Relaxed structures from a DFT study of Hf(OEt)4 adsorbed on bare Cu2O(111)

They can include metastable forms and reference structures, such as a clean host or a free molecule. Learned potentials proposed many of the starting structures, and made any amorphous part.

A slab (C8Cu64H20HfO36), relaxed in r2SCAN+rVV10 with the first 48 atoms held:
129
Lattice="11.9648 0 0 -5.9824 10.3618 0 0 0 33" pbc="T T F"
O 3.5 1.739 5
O 9.482 1.739 5
O 0.509 6.92 5
O 6.491 6.92 5
Cu -1.04 2.603 5.627
Cu 4.942 2.603 5.627
Cu -4.031 7.784 5.627
Cu 1.951 7.784 5.627
Cu 3.378 0.077 5.687
Cu 9.361 0.077 5.687
Cu 2.124 2.662 5.716
Cu 8.107 2.662 5.716
Cu 0.387 5.258 5.687
Cu 6.369 5.258 5.687
Cu -0.867 7.843 5.716
Cu 5.116 7.843 5.716
O 0.505 3.472 6.111
O 6.487 3.472 6.111
O -2.486 8.653 6.111
O 3.496 8.653 6.111
Cu -2.011 4.684 6.224
Cu 3.971 4.684 6.224
Cu -5.002 9.865 6.224
Cu 0.98 9.865 6.224
O -0.15 0.395 7.472
O 5.833 0.395 7.472
O -3.141 5.576 7.472
O 2.841 5.576 7.472
Cu 0.05 3.676 7.914
Cu 6.032 3.676 7.914
Cu -2.941 8.857 7.914
Cu 3.041 8.857 7.914
Cu 1.334 1.229 8.211
Cu 4.325 1.218 8.158
Cu 7.316 1.229 8.211
Cu 10.307 1.218 8.158
Cu -1.658 6.41 8.211
Cu 1.334 6.399 8.158
Cu 4.325 6.41 8.211
Cu 7.316 6.399 8.158
Cu 2.772 3.872 8.253
Cu 8.754 3.872 8.253
Cu -0.219 9.053 8.253
Cu 5.763 9.053 8.253
O 2.842 2.11 8.836
O 8.824 2.11 8.836
O -0.149 7.291 8.836
O 5.833 7.291 8.836
O -0.342 3.719 9.733
O -3.188 9.155 9.736
O 5.77 3.842 9.755
O 2.806 8.939 9.756
Cu 4.214 4.676 10.333
Cu -1.76 4.752 10.336
Cu 1.157 4.56 10.432
Cu 7.254 4.767 10.373
Cu 2.719 7.203 10.403
Cu -3.177 7.437 10.43
Cu 1.335 9.824 10.446
Cu -1.641 9.949 10.396
Cu -0.283 2.027 10.498
Cu 5.837 2.133 10.469
Cu 4.277 9.779 10.527
Cu -4.707 9.93 10.473
Cu 2.854 2.309 10.648
Cu 8.761 1.893 10.657
Cu -0.198 7.097 10.656
Cu 5.895 7.266 10.667
O 2.656 5.457 11.014
O -3.233 5.692 11.003
O 5.859 0.393 11.112
O 11.72 0.322 11.24
Cu 2.972 0.528 12.412
O 8.665 1.66 12.486
O 2.901 2.408 12.484
O -0.272 6.914 12.485
O 6.035 7.238 12.507
Cu 8.931 4.648 12.563
Cu 3.627 5.567 12.639
Cu -1.664 8.087 12.713
Cu -4.437 8.285 12.714
Cu 1.16 2.964 12.8
Cu 2.701 10.206 12.813
Cu 5.657 0.123 12.924
Cu 7.313 2.827 12.945
Cu 4.492 3.214 12.941
Cu -0.48 5.129 12.9
Cu 1.337 7.744 12.86
Cu 4.359 7.889 12.917
Cu 0.374 0.32 12.984
Cu 10.15 2.619 12.988
Cu 6.033 5.47 13.018
O -2.978 9.233 13.335
O 2.805 8.548 13.525
O -0.378 3.477 13.62
O 6.015 3.811 13.714
O 1.076 0.249 14.729
O -0.817 10.179 14.695
H 10.329 0.061 14.934
H 7.585 1.121 14.963
H 2.094 3.565 15.087
H 6.984 7.37 15.227
Hf -2.877 10.204 15.196
H -2.508 6.986 15.441
H 0.803 9.214 15.524
H 0.026 1.817 15.576
H 4.473 3.093 15.731
C 0.166 10.079 15.741
C 0.226 0.759 15.779
C 6.978 0.973 15.863
C 4.927 10.327 15.859
H 6.347 1.852 16
H 7.341 5.816 15.995
H 5.13 9.266 16.018
C 2.452 3.716 16.111
C 7.413 6.9 16.119
O 3.326 1.463 16.218
H 2.732 4.767 16.221
C -3.109 7.325 16.299
C 3.641 2.821 16.397
O -3.001 8.733 16.431
H 10.289 0.329 16.681
H 0.778 0.695 16.723
H 7.66 0.891 16.712
H -0.366 9.882 16.679
H 1.624 3.504 16.79
H 6.812 7.195 16.982
H -2.682 6.866 17.196
H 3.985 2.966 17.428
